Relaxed point defects in Ta6CN2 (P-31m)

Each is one defect in a periodic cell, named by the atoms that it adds and removes. Nearby atoms may have rearranged, and its site needn't be the most stable one. Unless it was free, the lattice is the bulk crystal's, which may come from another functional.

One N vacancy (C8N15Ta48), relaxed in r2SCAN:
71
Lattice="0 0 -9.8737 -5.3183 -9.2116 0 -5.3183 9.2116 0" pbc="T T T"
C -2.672 -4.604 -9.869
C -10.628 0.01 -9.869
C -2.654 4.594 -9.869
Ta -3.558 -3.058 -8.652
Ta -6.205 -1.54 -8.656
Ta -8.846 0.005 -8.652
Ta -3.541 0.002 -8.656
Ta -6.209 1.538 -8.656
Ta -3.55 3.053 -8.652
Ta -6.196 -7.676 -8.62
Ta -3.55 -6.133 -8.62
Ta -6.209 -4.614 -8.62
Ta -6.212 4.607 -8.643
Ta -3.543 6.134 -8.643
Ta -6.199 7.682 -8.643
N -5.318 -3.055 -7.405
N -7.978 -1.536 -7.405
N -2.659 -1.536 -7.405
N -7.964 1.528 -7.405
N -2.672 1.528 -7.405
N -5.318 3.071 -7.405
N -5.318 6.141 -7.405
Ta -4.441 -7.676 -6.19
Ta -7.086 -6.133 -6.19
Ta -4.428 -4.614 -6.19
Ta -7.078 -3.058 -6.159
Ta -4.431 -1.54 -6.155
Ta -7.096 0.002 -6.155
Ta -1.79 0.005 -6.159
Ta -4.428 1.538 -6.155
Ta -7.086 3.053 -6.159
Ta -4.424 4.607 -6.167
Ta -7.093 6.134 -6.167
Ta -4.437 7.682 -6.167
C -7.965 -4.604 -4.942
C -5.318 0 -4.932
C -0.008 0.01 -4.942
C -7.982 4.594 -4.942
Ta -6.2 -4.603 -3.704
Ta -8.865 -3.059 -3.714
Ta -3.551 -3.076 -3.72
Ta -6.207 -1.537 -3.708
Ta -0.896 -1.543 -3.714
Ta -8.865 0.008 -3.72
Ta -3.542 -0.001 -3.708
Ta -6.205 1.538 -3.708
Ta -0.891 1.537 -3.704
Ta -8.863 3.065 -3.704
Ta -3.538 3.068 -3.72
Ta -6.194 4.601 -3.714
N -5.318 -6.141 -2.468
N -5.318 -3.073 -2.468
N -7.981 -1.537 -2.468
N -2.655 -1.537 -2.468
N -7.98 1.537 -2.468
N -2.657 1.537 -2.468
N -5.318 3.075 -2.468
N -5.318 6.141 -2.468
Ta -4.436 -4.603 -1.233
Ta -7.085 -3.076 -1.217
Ta -1.771 -3.059 -1.223
Ta -9.741 -1.543 -1.223
Ta -4.43 -1.537 -1.229
Ta -7.094 -0.001 -1.229
Ta -1.771 0.008 -1.217
Ta -9.745 1.537 -1.233
Ta -4.431 1.538 -1.229
Ta -7.098 3.068 -1.217
Ta -1.773 3.065 -1.233
Ta -4.443 4.601 -1.223
C -5.318 0 -0.005
